Relaxed structures: Fm-3m Au(100) on Fm-3m PbTe(100)

5 cells of Au(100) on 2 of PbTe(100), with [031] along [001]; the film is strained by +0.1% and +0.1% in the plane and −0.2% along its normal. The learned potential PET-MAD placed the film on the substrate, for up to three pairs of terminations. DFT then relaxed up to 6 Å on each side of the interface, with the rest of the substrate held and the rest of the film rigid, and the same atoms of each slab alone.

The interface (Au30Pb14Te14), relaxed in r2SCAN+rVV10:
58
Lattice="4.6017 4.6017 0 -4.6017 4.6017 0 0 0 46.08" pbc="T T F"
Te 2.296 2.303 6.841
Te 2.296 6.905 6.841
Pb -0.006 0.011 6.991
Pb -0.006 4.613 6.991
Pb -2.298 2.302 9.963
Pb -2.298 6.903 9.963
Te 0 4.597 10.063
Te 0 9.199 10.063
Pb 0 0 13.356
Te -2.301 2.301 13.356
Te 2.301 2.301 13.356
Pb 0 4.602 13.356
Te 0 0 16.61
Pb -2.301 2.301 16.61
Pb 2.301 2.301 16.61
Te 0 4.602 16.61
Pb 0 0 19.864
Te -2.301 2.301 19.864
Te 2.301 2.301 19.864
Pb 0 4.602 19.864
Te -0.008 4.593 23.086
Te 4.594 4.599 23.082
Pb -2.297 6.892 23.061
Pb 2.289 6.889 23.061
Pb -0.006 9.188 26.315
Te 2.275 2.305 26.382
Te 2.268 6.898 26.384
Pb -0.037 4.596 26.515
Au 0.825 2.799 28.946
Au -1.925 3.743 28.939
Au 1.777 5.55 28.933
Au -0.982 6.5 28.927
Au 4.529 4.652 29.125
Au -0.077 4.656 30.94
Au 2.66 3.733 31.046
Au -2.812 5.57 31.046
Au 0.839 7.384 31.041
Au -0.998 1.913 31.05
Au 0.838 2.819 33.071
Au -1.914 3.734 33.069
Au 4.523 4.652 33.094
Au 1.754 5.57 33.072
Au -0.997 6.487 33.071
Au -1.001 1.89 35.117
Au 2.68 3.731 35.117
Au -0.081 4.651 35.117
Au -2.842 5.571 35.117
Au 0.839 7.412 35.117
Au 0.833 2.8 37.181
Au -1.928 3.72 37.181
Au 4.514 4.64 37.181
Au 1.753 5.561 37.181
Au -1.008 6.481 37.181
Au -1.006 1.879 39.214
Au 2.675 3.72 39.214
Au -0.086 4.641 39.214
Au -2.847 5.561 39.214
Au 0.835 7.402 39.214

The strained slab of Fm-3m Au(100) alone (Au30), relaxed in r2SCAN+rVV10:
30
Lattice="4.6017 4.6017 0 -4.6017 4.6017 0 0 0 24" pbc="T T F"
Au 0.837 2.809 6.942
Au -1.924 3.729 6.942
Au 4.517 4.649 6.942
Au 1.757 5.569 6.942
Au -1.005 6.489 6.942
Au -2.846 5.571 8.949
Au 0.836 7.412 8.949
Au -1.005 1.89 8.95
Au 2.676 3.73 8.95
Au -0.085 4.651 8.95
Au 0.835 2.814 10.991
Au -1.926 3.735 10.991
Au 4.517 4.654 10.991
Au 1.756 5.576 10.991
Au -1.005 6.495 10.99
Au -1.006 1.895 13.029
Au 2.675 3.736 13.029
Au -0.086 4.656 13.029
Au -2.847 5.576 13.029
Au 0.835 7.417 13.029
Au 0.828 2.805 15.093
Au -1.933 3.725 15.093
Au 4.51 4.646 15.093
Au 1.749 5.566 15.093
Au -1.012 6.486 15.093
Au -1.011 1.885 17.126
Au 2.671 3.725 17.126
Au -0.09 4.646 17.126
Au -2.851 5.566 17.126
Au 0.83 7.407 17.126
